Relaxed structures from a DFT study of an N dangling bond (backed by two Si) near the interface of Si3N4 on Si(001)

They can include metastable forms and reference structures, such as a clean host or a free molecule. Learned potentials proposed many of the starting structures, and made any amorphous part.

A reaction's end (H19N72Si163, net moment 1 μB), relaxed in HSE06:
254
Lattice="11.5491 0 0 0 11.5491 0 0.5542 0.4135 28.1478" pbc="T T T"
N 6.87 3.521 0.043
Si 6.548 8.937 0.003
N 11.422 4.986 0.134
N 6.546 10.625 0.115
H 0.071 5.973 0.234
N 4.039 3.922 0.485
N 4.149 0.209 0.567
Si 9.7 0.44 0.786
Si 9.707 8.472 0.947
Si 9.926 4.533 0.983
Si 2.485 3.438 1.147
Si 5.644 3.789 1.216
Si 2.545 11.508 1.226
Si 2.82 7.71 1.35
Si 5.638 11.398 1.396
Si 5.215 7.828 1.546
Si 9.958 2.348 2.222
Si 2.127 5.646 2.353
Si 9.771 6.383 2.371
Si 5.886 5.801 2.509
Si 9.631 10.192 2.487
Si 5.989 1.901 2.575
Si 2.167 9.629 2.586
Si 2.266 1.788 2.713
Si 5.715 9.669 2.928
Si 8.032 2.149 3.728
Si 0.184 6.045 3.699
Si 0.198 2.135 3.789
Si 7.877 6.044 3.77
Si 0.098 9.876 3.767
Si 3.969 5.764 3.89
Si 7.822 9.845 3.954
Si 4.148 1.922 4.058
Si 3.842 9.737 4.224
Si 0.18 4.101 5.114
Si 7.931 4.072 5.118
Si 0.169 7.919 5.143
Si 0.164 0.216 5.199
Si 7.896 0.264 5.232
Si 7.856 7.88 5.242
Si 4.049 3.92 5.307
Si 3.957 7.693 5.318
Si 4.008 0.117 5.504
Si 9.83 4.052 6.522
Si 9.811 0.175 6.607
Si 2.064 4.027 6.566
Si 6.025 4.027 6.564
Si 2.024 7.849 6.611
Si 5.935 7.838 6.6
Si 9.811 7.858 6.553
Si 2.012 0.202 6.692
Si 6.017 0.183 6.69
Si 9.816 2.144 7.925
Si 9.816 5.948 7.938
Si 5.982 2.143 7.985
Si 2.041 2.152 7.993
Si 2.059 5.933 7.959
Si 5.973 5.929 7.96
Si 2.073 9.768 7.977
Si 5.978 9.754 7.979
Si 9.811 9.766 7.956
Si 7.914 2.15 9.323
Si 4.014 2.156 9.297
Si 11.715 5.939 9.338
Si 4.014 5.961 9.282
Si 7.894 5.951 9.314
Si 7.891 9.738 9.344
Si 4.025 9.773 9.306
Si 11.69 2.149 9.359
Si 11.72 9.744 9.355
Si 4.025 0.184 10.594
Si 7.896 0.181 10.608
Si 11.728 0.172 10.635
Si 4.006 4.076 10.676
Si 7.887 4.067 10.716
Si 11.721 4.066 10.742
Si 4.024 7.848 10.698
Si 7.88 7.82 10.744
Si 11.737 7.823 10.752
Si 5.954 0.222 11.927
Si 2.12 0.199 11.965
Si 5.922 4.096 12.04
Si 9.804 11.674 11.972
Si 2.119 4.089 12.088
Si 9.803 4.086 12.096
Si 2.133 7.832 12.124
Si 5.925 7.828 12.102
Si 9.805 7.79 12.114
Si 2.156 2.113 13.337
Si 5.888 2.134 13.302
Si 9.818 2.067 13.263
Si 2.1 9.851 13.343
Si 5.994 9.866 13.28
Si 9.805 9.765 13.362
Si 2.15 5.934 13.599
Si 5.894 5.917 13.563
Si 9.808 5.931 13.603
Si 7.859 2.039 14.521
Si 11.747 2.038 14.588
Si 4.078 10 14.602
Si 7.868 9.733 14.695
Si 11.726 9.784 14.714
Si 4.03 2.208 14.779
Si 7.817 5.869 14.938
Si 11.776 5.937 14.988
Si 4.036 5.913 15.113
Si 7.881 11.735 15.903
Si 4.149 8.185 16.004
Si 11.669 11.74 16.005
Si 4.043 0.298 16.105
Si 7.877 3.755 16.072
Si 11.731 3.804 16.093
Si 7.783 7.88 16.19
Si 11.85 7.993 16.244
Si 4.007 3.814 16.569
H 9.636 9.819 17.085
Si 9.715 0.696 17.262
Si 9.809 3.168 17.28
Si 9.766 8.336 17.322
Si 2.374 8.682 17.402
Si 6.062 11.742 17.385
Si 2.029 11.799 17.398
Si 5.913 8.56 17.539
Si 6.184 3.235 17.643
Si 1.823 3.32 17.732
N 6.097 10.19 18.149
N 2.158 10.258 18.24
N 6.288 1.582 18.44
N 1.657 1.653 18.461
N 2.748 7.419 18.535
N 9.815 4.005 18.861
N 6.658 4.343 18.922
N 1.346 4.527 18.933
H 11.572 7.204 18.879
N 5.608 7.62 18.947
H 6.491 10.156 19.094
N 4.022 5.14 19.412
Si 4.167 6.88 19.45
N 11.196 9.893 19.363
Si 9.989 11.153 19.359
Si 1.342 7.341 19.532
Si 9.87 8.732 19.632
Si 8.227 4.091 19.662
Si 11.34 4.252 19.758
H 6.082 7.994 19.779
Si 1.285 10.16 19.777
Si 0.816 1.379 20.037
N 8.853 10.103 20.099
N 10.713 0.886 20.165
Si 6.411 1.732 20.214
Si 5.38 4.343 20.163
Si 2.482 4.914 20.257
H 10.082 1.648 20.381
N 1.647 8.737 20.54
N 7.829 2.647 20.6
N 5.093 2.748 20.675
N 0.526 2.933 20.653
N 1.715 6.333 20.809
N 1.621 11.546 20.787
H 3.969 10.122 20.93
N 9.331 7.78 20.977
N 8.402 5.06 21.077
N 4.119 7.155 21.213
N 10.947 5.061 21.265
N 5.978 0.623 21.49
Si 2.551 7.708 21.539
N 6.652 9.378 21.506
N 5.786 5.113 21.649
H 6.498 5.829 21.596
Si 8.295 9.285 21.551
Si 9.594 6.173 21.671
N 3.092 4.39 21.81
N 4.003 10.419 21.902
Si 11.25 3.486 22.035
Si 8.316 3.6 21.981
Si 4.88 1.825 22.136
Si 4.293 5.701 22.221
Si 5.755 10.572 22.196
Si 2.677 11.486 22.22
N 3.169 1.595 22.35
N 9.79 2.76 22.362
H 11.594 8.715 22.465
H 6.264 7.739 22.634
Si 2.503 3.12 22.826
H 11.017 11.554 22.803
N 11.305 7.945 23.054
N 2.394 8.077 23.12
N 0.821 3.056 23.213
H 6.438 7.233 23.159
N 8.97 9.537 23.218
N 9.267 6.421 23.413
N 8.017 3.805 23.697
N 5.434 2.039 23.809
Si 9.802 8.091 23.802
N 2.085 10.852 23.794
N 10.877 11.53 23.81
N 8.22 0.939 23.86
Si 9.114 2.401 23.887
N 4.228 5.924 23.935
Si 1.099 7.427 23.95
N 6.045 10.819 23.973
N 1.366 5.789 24.124
H 4.42 7.938 24.227
Si 9.212 11.062 24.162
Si 2.658 9.263 24.299
Si 6.576 0.867 24.418
N 3.069 3.517 24.379
H 0.605 5.268 24.543
Si 8.411 5.312 24.481
N 4.278 8.821 24.705
Si 11.994 2.745 24.833
Si 2.833 5.19 24.759
Si 0.786 11.541 24.761
Si 5.492 5.614 25.047
N 7.058 6.228 24.969
N 10.286 2.518 25.058
Si 4.457 2.777 25.063
Si 5.546 9.779 25.245
N 1.397 8.45 25.325
N 1.287 1.48 25.534
N 10.092 8.394 25.542
N 5.216 4.114 25.811
N 8.798 10.824 25.849
N 11.953 4.07 25.916
N 9.135 4.882 26.024
N 11.874 10.721 26.14
N 6.57 0.995 26.175
Si 11.644 9.044 26.24
N 3.919 1.704 26.308
Si 10.313 3.708 26.252
N 6.985 8.813 26.289
Si 8.813 9.212 26.339
N 2.811 5.321 26.506
Si 6.769 7.046 26.478
N 4.771 10.555 26.527
N 5.19 6.496 26.6
Si 2.305 1.699 26.931
Si 5.04 0.613 26.986
H 4.037 10.016 26.961
Si 7.992 11.923 27.012
Si 4.434 5.04 27.084
Si 1.423 4.55 27.17
H 10.251 3.233 27.639
Si 8.589 5.073 27.681
N 7.789 6.568 27.737
Si 11.988 11.066 27.813
N 9.018 1.305 27.906
N 2.069 3.159 27.948
N 11.592 9.25 28.016
N 2.024 11.873 28
H 7.75 2.965 28.118
H 8.39 7.302 28.098
H 2.982 8.307 28.073
N 8.835 8.994 28.056

A reaction's end (H19N72Si163, net moment 1 μB), relaxed in HSE06:
254
Lattice="11.5491 0 0 0 11.5491 0 0.5542 0.4135 28.1478" pbc="T T T"
N 6.871 3.525 0.036
Si 6.558 8.94 0.028
N 11.416 4.998 0.113
N 6.548 10.627 0.116
H 0.094 5.973 0.259
N 4.046 3.935 0.471
N 4.156 0.215 0.569
Si 9.709 0.445 0.799
Si 9.929 4.539 0.984
Si 9.717 8.467 0.96
Si 2.492 3.454 1.146
Si 5.648 3.795 1.215
Si 2.55 11.513 1.233
Si 2.823 7.718 1.346
Si 5.643 11.404 1.407
Si 5.216 7.827 1.553
Si 9.966 2.355 2.219
Si 2.132 5.653 2.347
Si 9.775 6.383 2.369
Si 5.891 5.801 2.511
Si 9.635 10.197 2.482
Si 5.992 1.908 2.574
Si 2.172 9.636 2.582
Si 2.271 1.798 2.705
Si 5.72 9.673 2.93
Si 8.036 2.153 3.725
Si 0.189 6.049 3.699
Si 0.203 2.141 3.788
Si 7.88 6.046 3.771
Si 0.104 9.878 3.767
Si 3.971 5.766 3.888
Si 7.829 9.844 3.953
Si 4.149 1.925 4.057
Si 3.846 9.733 4.224
Si 0.184 4.103 5.109
Si 7.932 4.073 5.115
Si 0.172 7.921 5.14
Si 0.167 0.218 5.194
Si 7.897 0.265 5.227
Si 7.857 7.881 5.24
Si 4.05 3.923 5.302
Si 3.954 7.695 5.316
Si 4.009 0.12 5.498
Si 9.83 4.054 6.516
Si 9.812 0.175 6.602
Si 2.064 4.027 6.561
Si 6.024 4.028 6.56
Si 2.025 7.843 6.611
Si 5.934 7.835 6.598
Si 9.814 7.855 6.552
Si 2.015 0.199 6.689
Si 6.018 0.182 6.687
Si 9.815 2.147 7.917
Si 9.816 5.945 7.935
Si 5.981 2.145 7.98
Si 2.04 2.151 7.986
Si 2.056 5.929 7.957
Si 5.971 5.929 7.958
Si 2.07 9.764 7.974
Si 5.976 9.752 7.974
Si 9.809 9.764 7.951
Si 7.913 2.149 9.317
Si 11.688 2.149 9.349
Si 4.011 2.153 9.293
Si 7.89 5.946 9.311
Si 11.714 5.931 9.336
Si 4.012 5.955 9.283
Si 7.888 9.736 9.34
Si 4.022 9.771 9.304
Si 11.72 9.742 9.351
Si 4.02 0.184 10.592
Si 7.895 0.182 10.601
Si 11.719 0.174 10.625
Si 4.003 4.07 10.678
Si 7.885 4.066 10.715
Si 11.719 4.06 10.741
Si 4.018 7.844 10.697
Si 7.875 7.816 10.74
Si 11.73 7.816 10.746
Si 5.953 0.222 11.92
Si 2.107 0.204 11.954
Si 5.918 4.085 12.041
Si 9.801 11.671 11.965
Si 2.116 4.08 12.094
Si 9.801 4.073 12.091
Si 2.123 7.829 12.12
Si 5.921 7.827 12.1
Si 9.799 7.783 12.108
Si 2.151 2.103 13.349
Si 5.887 2.126 13.309
Si 9.812 2.06 13.264
Si 2.078 9.855 13.326
Si 5.981 9.87 13.275
Si 9.798 9.759 13.354
Si 2.145 5.93 13.599
Si 5.886 5.912 13.56
Si 9.806 5.919 13.594
Si 7.859 2.024 14.524
Si 11.734 2.026 14.59
Si 4.051 10.021 14.569
Si 7.866 9.74 14.679
Si 11.713 9.78 14.709
Si 4.03 2.192 14.786
Si 7.816 5.846 14.921
Si 11.768 5.926 14.985
Si 4.03 5.921 15.113
Si 7.857 11.726 15.92
Si 4.125 8.219 15.97
Si 11.653 11.728 16.014
Si 4.021 0.28 16.122
Si 7.873 3.74 16.077
Si 11.725 3.792 16.096
Si 7.777 7.869 16.148
Si 11.848 7.983 16.241
Si 4.002 3.803 16.568
H 9.625 9.808 17.119
Si 9.696 0.683 17.271
Si 9.805 3.154 17.281
Si 9.752 8.317 17.298
Si 2.364 8.685 17.393
Si 6.038 11.708 17.384
Si 2.001 11.791 17.395
Si 5.91 8.535 17.462
Si 6.178 3.216 17.644
Si 1.816 3.31 17.731
N 6.094 10.138 18.167
N 2.124 10.251 18.252
N 1.639 1.643 18.473
N 6.285 1.556 18.454
N 2.775 7.437 18.543
N 5.652 7.39 18.743
H 6.384 6.692 18.822
N 9.814 3.994 18.869
N 6.658 4.335 18.94
N 1.347 4.523 18.94
H 11.592 7.198 18.883
H 6.838 10.102 18.871
N 4.025 5.103 19.429
Si 4.179 6.837 19.409
N 11.156 9.886 19.421
Si 9.956 11.151 19.379
Si 1.362 7.338 19.533
Si 9.848 8.712 19.606
Si 8.235 4.068 19.668
Si 11.341 4.244 19.756
Si 1.264 10.152 19.784
Si 0.801 1.367 20.039
N 8.784 10.076 20.106
N 10.692 0.866 20.206
Si 6.421 1.704 20.212
Si 5.377 4.307 20.183
Si 2.48 4.899 20.261
H 10.072 1.642 20.402
N 1.645 8.734 20.545
N 7.831 2.629 20.612
N 5.108 2.713 20.695
N 0.516 2.923 20.652
N 1.745 6.334 20.811
N 1.611 11.538 20.798
H 6.176 8.755 20.946
H 4.005 10.243 20.884
N 9.317 7.766 20.981
N 8.405 5.051 21.081
N 4.154 7.169 21.181
N 10.958 5.06 21.266
N 6.002 0.585 21.505
Si 2.58 7.719 21.528
H 6.529 5.786 21.611
Si 8.384 9.231 21.584
N 5.789 5.1 21.658
Si 9.606 6.152 21.683
N 6.652 9.28 21.675
N 3.101 4.382 21.81
N 4.005 10.411 21.889
Si 11.258 3.482 22.038
Si 8.317 3.591 21.989
Si 4.893 1.807 22.155
Si 4.298 5.707 22.212
Si 2.664 11.482 22.226
Si 5.715 10.6 22.282
N 3.18 1.583 22.357
N 9.795 2.765 22.369
H 11.603 8.733 22.476
Si 2.513 3.114 22.829
H 11.024 11.571 22.805
H 6.325 7.592 22.975
N 11.313 7.95 23.047
N 2.414 8.078 23.113
N 0.831 3.047 23.211
N 8.978 9.539 23.221
N 9.285 6.416 23.416
N 8.016 3.803 23.701
N 5.446 2.028 23.816
Si 9.822 8.08 23.823
N 2.096 10.845 23.796
N 10.893 11.526 23.813
N 8.232 0.942 23.863
Si 9.123 2.408 23.896
N 4.227 5.935 23.92
Si 1.112 7.424 23.937
N 6.069 10.814 23.995
N 1.372 5.786 24.108
H 4.43 7.931 24.242
Si 9.233 11.076 24.18
Si 2.665 9.255 24.307
Si 6.596 0.876 24.443
N 3.084 3.519 24.375
H 0.615 5.272 24.547
Si 8.409 5.313 24.484
N 4.295 8.83 24.693
Si 12.004 2.747 24.835
Si 2.839 5.192 24.753
Si 0.802 11.543 24.769
N 7.059 6.259 24.927
Si 5.498 5.63 25.026
N 10.296 2.518 25.061
Si 4.468 2.784 25.069
N 1.403 8.444 25.317
Si 5.565 9.762 25.28
N 1.303 1.483 25.53
N 10.099 8.399 25.545
N 5.23 4.13 25.794
N 11.961 4.079 25.906
N 8.805 10.826 25.851
N 9.134 4.879 26.017
N 11.89 10.719 26.142
N 6.581 0.999 26.185
N 3.931 1.714 26.31
Si 10.322 3.715 26.254
N 6.987 8.823 26.282
Si 11.66 9.044 26.25
Si 8.82 9.216 26.351
N 2.82 5.329 26.494
Si 6.776 7.056 26.461
N 4.766 10.566 26.522
N 5.196 6.508 26.574
Si 2.316 1.706 26.939
Si 5.046 0.62 26.998
H 4.043 10.028 26.977
Si 8.002 11.926 27.03
Si 4.444 5.051 27.075
Si 1.429 4.559 27.167
H 10.268 3.232 27.634
Si 8.594 5.073 27.683
N 7.798 6.573 27.709
Si 11.996 11.074 27.82
N 9.034 1.311 27.902
N 2.077 3.169 27.94
N 11.598 9.252 28.016
N 2.036 11.877 27.996
H 7.76 2.97 28.126
H 8.389 7.304 28.088
H 2.996 8.318 28.065
N 8.841 8.993 28.059

A reaction's end (H17N72Si163, net moment 1 μB), relaxed in HSE06:
252
Lattice="11.5491 0 0 0 11.5491 0 0.5542 0.4135 28.1478" pbc="T T T"
N 6.87 3.523 0.035
Si 6.555 8.935 0.029
N 11.413 4.999 0.107
N 6.543 10.622 0.114
H 0.101 5.97 0.264
N 4.046 3.931 0.466
N 4.154 0.213 0.567
Si 9.706 0.445 0.798
Si 9.926 4.543 0.977
Si 9.716 8.466 0.965
Si 2.491 3.453 1.142
Si 5.646 3.792 1.214
Si 2.548 11.513 1.233
Si 2.821 7.716 1.346
Si 5.64 11.401 1.406
Si 5.214 7.824 1.553
Si 9.962 2.357 2.216
Si 2.131 5.651 2.346
Si 9.774 6.381 2.369
Si 5.89 5.799 2.51
Si 9.633 10.198 2.483
Si 5.99 1.906 2.573
Si 2.17 9.634 2.581
Si 2.269 1.798 2.703
Si 5.718 9.671 2.929
Si 8.034 2.152 3.724
Si 0.187 6.047 3.699
Si 0.2 2.14 3.785
Si 7.879 6.044 3.771
Si 0.102 9.877 3.767
Si 3.97 5.765 3.887
Si 7.827 9.843 3.953
Si 4.147 1.923 4.055
Si 3.844 9.732 4.223
Si 0.181 4.101 5.108
Si 7.93 4.071 5.115
Si 0.169 7.919 5.138
Si 0.165 0.218 5.193
Si 7.895 0.264 5.227
Si 7.855 7.88 5.239
Si 4.048 3.921 5.301
Si 3.952 7.694 5.314
Si 4.007 0.118 5.497
Si 9.828 4.051 6.517
Si 9.81 0.174 6.601
Si 2.062 4.026 6.561
Si 6.021 4.026 6.559
Si 2.023 7.843 6.609
Si 5.932 7.834 6.596
Si 9.812 7.854 6.551
Si 2.012 0.199 6.688
Si 6.015 0.181 6.686
Si 9.813 2.144 7.918
Si 9.813 5.944 7.934
Si 2.038 2.15 7.986
Si 5.978 2.143 7.98
Si 2.054 5.929 7.955
Si 5.969 5.927 7.956
Si 2.068 9.763 7.972
Si 5.973 9.75 7.973
Si 9.807 9.762 7.951
Si 7.91 2.146 9.317
Si 4.008 2.151 9.293
Si 7.887 5.945 9.31
Si 11.713 5.931 9.334
Si 4.008 5.954 9.281
Si 7.885 9.734 9.339
Si 4.02 9.77 9.303
Si 11.687 2.146 9.351
Si 11.718 9.74 9.35
Si 4.018 0.181 10.592
Si 7.89 0.179 10.602
Si 11.719 0.169 10.627
Si 3.999 4.069 10.676
Si 7.881 4.064 10.713
Si 11.716 4.061 10.738
Si 4.015 7.842 10.696
Si 7.872 7.814 10.739
Si 11.728 7.814 10.745
Si 5.949 0.218 11.921
Si 2.108 0.196 11.959
Si 5.913 4.084 12.039
Si 9.799 11.669 11.964
Si 2.111 4.077 12.092
Si 9.799 4.077 12.087
Si 2.121 7.826 12.12
Si 5.917 7.824 12.099
Si 9.797 7.783 12.106
Si 2.147 2.099 13.347
Si 5.882 2.125 13.307
Si 9.813 2.062 13.255
Si 2.082 9.847 13.336
Si 5.979 9.865 13.277
Si 9.793 9.758 13.352
Si 2.14 5.926 13.598
Si 5.882 5.909 13.559
Si 9.799 5.92 13.593
Si 7.861 2.035 14.512
Si 11.73 2.023 14.587
Si 4.057 10.003 14.585
Si 7.862 9.738 14.68
Si 11.707 9.776 14.707
Si 4.025 2.187 14.784
Si 7.81 5.854 14.923
Si 11.762 5.922 14.982
Si 4.024 5.908 15.113
Si 7.855 11.737 15.9
Si 4.116 8.195 15.99
Si 11.648 11.724 16.011
Si 4.016 0.276 16.122
Si 7.87 3.747 16.069
Si 11.722 3.787 16.094
Si 7.755 7.873 16.159
Si 11.835 7.978 16.236
Si 3.998 3.798 16.567
H 9.618 9.806 17.121
Si 9.687 0.685 17.262
Si 9.799 3.156 17.277
Si 9.738 8.313 17.29
Si 2.343 8.672 17.396
Si 6.042 11.729 17.366
Si 1.994 11.781 17.395
Si 5.894 8.551 17.487
Si 6.177 3.226 17.636
Si 1.812 3.3 17.729
N 6.12 10.168 18.142
N 2.108 10.24 18.252
N 6.282 1.568 18.441
N 1.632 1.633 18.473
N 2.744 7.413 18.535
N 5.606 7.513 18.835
N 9.812 3.995 18.865
N 6.658 4.329 18.931
N 1.341 4.511 18.939
H 11.565 7.19 18.893
H 6.854 10.134 18.856
N 4.017 5.116 19.423
Si 4.158 6.856 19.426
N 11.139 9.883 19.422
Si 9.941 11.148 19.367
Si 1.342 7.324 19.534
H 6.328 7.518 19.546
Si 9.845 8.697 19.596
Si 8.229 4.078 19.66
Si 11.336 4.234 19.754
Si 1.251 10.142 19.785
Si 0.791 1.356 20.037
N 8.768 10.061 20.103
N 10.679 0.858 20.2
Si 6.417 1.721 20.197
Si 5.382 4.328 20.165
Si 2.477 4.895 20.254
H 10.061 1.638 20.389
N 1.63 8.722 20.545
N 7.832 2.633 20.604
N 5.109 2.732 20.689
N 0.507 2.91 20.651
N 1.726 6.322 20.812
N 1.6 11.527 20.8
H 3.997 10.153 20.911
N 9.343 7.765 20.987
N 8.405 5.056 21.078
N 4.133 7.155 21.196
N 10.957 5.048 21.266
N 5.992 0.593 21.481
Si 2.559 7.703 21.532
H 6.516 5.813 21.602
Si 8.43 9.24 21.602
N 5.788 5.114 21.651
Si 9.614 6.146 21.682
N 3.093 4.372 21.804
N 6.728 9.314 21.768
N 4.01 10.407 21.897
Si 11.253 3.472 22.036
Si 8.313 3.592 21.981
Si 4.888 1.814 22.139
Si 4.284 5.694 22.205
Si 2.665 11.476 22.219
N 3.177 1.578 22.347
Si 5.717 10.62 22.27
N 9.788 2.761 22.367
H 11.606 8.728 22.495
Si 2.507 3.106 22.824
H 11.023 11.581 22.807
N 11.321 7.939 23.061
N 2.41 8.076 23.116
N 0.826 3.039 23.211
N 9.005 9.52 23.244
N 9.292 6.407 23.417
N 8.006 3.799 23.693
N 5.444 2.019 23.807
Si 9.837 8.057 23.843
N 2.099 10.843 23.796
N 10.895 11.525 23.815
N 8.231 0.932 23.863
Si 9.114 2.405 23.891
N 4.225 5.931 23.913
Si 1.12 7.419 23.951
N 6.055 10.81 23.995
N 1.374 5.779 24.11
H 4.425 7.915 24.245
Si 9.239 11.074 24.191
Si 2.671 9.254 24.305
Si 6.594 0.871 24.439
N 3.085 3.512 24.368
H 0.615 5.264 24.544
Si 8.396 5.312 24.474
Si 2.841 5.184 24.748
N 4.299 8.818 24.691
Si 11.995 2.741 24.835
Si 0.805 11.538 24.771
N 7.046 6.28 24.887
Si 5.496 5.624 25.015
N 10.287 2.514 25.058
Si 4.468 2.777 25.061
N 1.412 8.44 25.327
Si 5.559 9.759 25.282
N 1.298 1.481 25.532
N 10.106 8.384 25.562
N 5.235 4.123 25.785
N 11.952 4.075 25.905
N 8.808 10.82 25.857
N 9.118 4.876 26.007
N 11.89 10.714 26.143
N 6.578 0.991 26.181
Si 10.31 3.715 26.246
N 3.93 1.711 26.307
N 6.986 8.824 26.279
Si 11.667 9.038 26.26
Si 6.772 7.058 26.441
Si 8.823 9.21 26.357
N 2.821 5.319 26.489
N 4.757 10.562 26.522
N 5.198 6.499 26.563
Si 2.314 1.705 26.938
Si 5.042 0.616 26.997
H 4.038 10.023 26.982
Si 7.999 11.921 27.031
Si 4.447 5.043 27.068
Si 1.426 4.556 27.162
H 10.249 3.233 27.627
Si 8.588 5.074 27.676
N 7.793 6.573 27.689
Si 11.994 11.074 27.822
N 9.028 1.309 27.904
N 2.073 3.167 27.938
N 11.599 9.253 28.023
N 2.034 11.876 27.995
H 7.762 2.97 28.128
H 8.384 7.304 28.069
H 2.996 8.314 28.064
N 8.838 8.989 28.064
